Relaxed structures from a DFT study of gaseous TaF5(PH3); name: pentafluoro(phosphine)tantalum

They can include metastable forms and fragments. An ion may have rearranged or come apart. Learned potentials proposed many of the starting structures.

The neutral form of TaF5(PH3) (5 F, 3 H, 1 P and 1 Ta atoms, singlet), relaxed in ωB97X-D3(BJ):
10
pbc="F F F"
Ta 0.221 0.047 1.206
F 1.865 -0.673 0.622
F -0.506 -1.692 1.143
F -1.541 0.727 1.195
F 0.578 0.165 3.025
F 0.828 1.753 0.667
P -0.278 -0.07 -1.485
H -1.116 0.92 -2.021
H -0.881 -1.223 -2.011
H 0.829 0.047 -2.34

The cation of TaF5(PH3) (5 F, 3 H, 1 P and 1 Ta atoms, charge +1, doublet), relaxed in ωB97X-D3(BJ):
10
pbc="F F F"
Ta 1.785 0.381 0.393
F 1.69 1.543 -1.025
F 3.541 0.767 0.762
F -0.126 -0.044 -0.019
F 2.101 -1.4 0.088
F 1.179 0.917 2.04
P -2.335 -0.354 -0.333
H -2.04 -1.712 -0.209
H -3.704 -0.172 -0.058
H -2.09 0.075 -1.638

The anion of TaF5(PH3) (5 F, 3 H, 1 P and 1 Ta atoms, charge -1, doublet), relaxed in ωB97X-D3(BJ):
10
pbc="F F F"
Ta 0.238 0.092 1.076
F 1.768 -0.898 0.428
F -0.686 -1.616 1.505
F -1.448 1.026 1.056
F 0.68 0.22 2.965
F 1.218 1.804 0.808
P -0.312 -0.115 -1.442
H -1.553 0.39 -1.874
H -0.393 -1.383 -2.07
H 0.488 0.482 -2.452

The neutral form of TaF4(PH3) (4 F, 3 H, 1 P and 1 Ta atoms, doublet), relaxed in ωB97X-D3(BJ):
9
pbc="F F F"
Ta 0.01 -0.671 -1.153
F -0.918 -1.945 -0.107
F 0.192 1.063 -1.883
F -0.576 -1.425 -2.785
F 1.78 -0.881 -0.453
P -0.103 0.703 1.171
H 0.454 0.133 2.33
H -1.363 1.064 1.677
H 0.524 1.959 1.202

The cation of TaF4(PH3) (4 F, 3 H, 1 P and 1 Ta atoms, charge +1, singlet), relaxed in ωB97X-D3(BJ):
9
pbc="F F F"
Ta 0.05 -0.66 -1.117
F -1.136 -1.738 -0.242
F -0.569 0.926 -1.78
F 0.131 -1.584 -2.694
F 1.815 -0.772 -0.659
P -0.057 0.728 1.234
H 0.306 0.002 2.377
H -1.314 1.245 1.578
H 0.774 1.854 1.303

The anion of TaF4(PH3) (4 F, 3 H, 1 P and 1 Ta atoms, charge -1, singlet), relaxed in ωB97X-D3(BJ):
9
pbc="F F F"
Ta 0.557 -1.395 -1.228
F -0.577 -2.664 -2.104
F 1.673 -0.114 -0.329
F 1.937 -1.7 -2.519
F -0.817 -1.07 0.078
P -0.865 1.433 1.968
H 0.347 1.149 1.305
H -0.629 2.834 2.047
H -1.626 1.526 0.782
